Relaxed surfaces of CuGaBe2Se4 (I-42m)

Miller indices refer to the conventional cell with roughly a = 5.3 Å, c = 10.6 Å. A slab's termination, or an adsorbate's site, needn't be the most stable one. Unless it was free, the lattice is the bulk crystal's, which may come from another functional.

A (110) slab (6 Be, 3 Cu, 3 Ga and 12 Se atoms), relaxed in r2SCAN+rVV10 with the first 8 atoms held:
24
Lattice="6.5131 0 0 -2.21 6.1267 0 0 0 23.507" pbc="T T F"
Ga 0 0 10.813
Se -0.114 2.377 10.813
Cu 2.152 3.063 10.813
Se 2.028 5.427 10.813
Be 3.257 0 12.685
Se 3.346 2.225 12.677
Be -1.105 3.063 12.685
Se -1.016 5.288 12.693
Se -0.233 2.422 6.91
Se 1.946 5.524 6.91
Cu 6.227 0.201 7.507
Ga 1.819 3.297 7.491
Se 3.342 2.227 8.917
Be -1.084 3.043 8.865
Se -1.01 5.284 8.911
Be 1.073 6.114 8.865
Se -0.112 2.272 14.545
Se 2.127 5.461 14.545
Ga 2.143 3.069 14.619
Cu -1.998 5.978 14.808
Be 2.919 0.132 16.009
Be 5.17 3.336 16.009
Se 3.276 2.274 16.58
Se -0.982 5.264 16.839

A (110) slab (6 Be, 3 Cu, 3 Ga and 12 Se atoms), relaxed in r2SCAN+rVV10:
24
Lattice="6.5131 0 0 -2.21 6.1267 0 0 0 25.387" pbc="T T F"
Se -0.972 5.459 6.715
Be 0.417 4.48 7.929
Ga 0.234 0.035 8.666
Se -0.139 2.475 8.85
Se 2.116 5.685 8.849
Cu 1.936 3.414 9.334
Be 3.356 0.101 10.789
Se 3.437 2.36 10.772
Be -0.979 3.204 10.789
Se -0.958 5.447 10.767
Cu 0.105 0.125 12.693
Se -0.031 2.49 12.693
Ga 2.253 3.192 12.693
Se 2.139 5.578 12.693
Be 3.356 0.101 14.598
Se 3.437 2.36 14.615
Be -0.979 3.204 14.598
Se -0.958 5.447 14.62
Cu 1.936 3.414 16.053
Se -0.139 2.475 16.537
Se 2.116 5.685 16.538
Ga 0.234 0.035 16.72
Be 0.417 4.48 17.458
Se -0.972 5.459 18.672

A (103) slab (8 Be, 4 Cu, 4 Ga and 16 Se atoms), relaxed in r2SCAN+rVV10 with the first 13 atoms held:
32
Lattice="5.2941 0 0 -2.647 9.5639 0 0 0 25.4705" pbc="T T F"
Se 3.965 0.492 10.491
Be 0 2.258 10.758
Se 3.976 4.033 11.018
Cu 0 5.941 11.495
Se -1.318 7.848 11.973
Be 2.647 0.06 12.233
Se 1.318 1.826 12.5
Ga 2.647 3.743 12.971
Se 1.318 5.66 13.441
Be 2.647 7.426 13.708
Se 1.329 9.201 13.968
Cu 0 1.545 14.446
Se 3.976 3.452 14.923
Se 3.771 4.873 7.393
Ga 4.325 2.428 7.614
Se -1.228 8.46 7.96
Be -0.36 6.489 8.244
Cu 2.695 0.859 8.505
Se 1.206 2.672 8.927
Be 2.568 4.447 9.193
Se 1.336 6.247 9.577
Ga 2.734 8.201 9.912
Be 0.027 5.188 15.244
Se -1.359 6.983 15.561
Ga 0.086 8.89 16.044
Se 1.455 1.33 16.345
Be 2.738 3.158 16.756
Se 1.187 4.743 17.078
Cu 2.215 6.825 17.157
Be -0.259 1.148 17.624
Se 1.387 8.822 18.052
Se 4.315 3.037 18.309

A (110) slab (10 Be, 5 Cu, 5 Ga and 20 Se atoms), relaxed in r2SCAN+rVV10 with the first 16 atoms held:
40
Lattice="6.5131 0 0 -2.21 6.1267 0 0 0 30.9939" pbc="T T F"
Be 3.257 0 12.685
Se 3.346 2.225 12.677
Be -1.105 3.063 12.685
Se -1.016 5.288 12.693
Cu 0 0 14.557
Se -0.123 2.364 14.557
Ga 2.152 3.063 14.557
Se 2.038 5.441 14.557
Be 3.257 0 16.429
Se 3.346 2.225 16.437
Be -1.105 3.063 16.429
Se -1.016 5.288 16.42
Ga 0 0 18.3
Se -0.114 2.377 18.3
Cu 2.152 3.063 18.3
Se 2.028 5.427 18.3
Se -0.215 2.41 6.881
Se 1.963 5.511 6.881
Cu 6.245 0.188 7.476
Ga 1.837 3.285 7.463
Be -1.065 3.032 8.836
Be 1.09 6.1 8.836
Se 3.364 2.212 8.883
Se -0.992 5.271 8.875
Se -0.1 2.372 10.786
Cu 2.176 3.046 10.761
Se 2.038 5.416 10.786
Ga -2.189 6.112 10.777
Be 3.261 0.016 20.187
Se 3.292 2.262 20.215
Be 5.394 3.054 20.187
Se -1.04 5.305 20.258
Se -0.141 2.286 22.066
Se 2.105 5.483 22.066
Ga 2.109 3.093 22.166
Cu -2.03 6 22.361
Be 2.893 0.153 23.531
Be 5.141 3.353 23.531
Se 3.251 2.291 24.116
Se -0.994 5.272 24.377
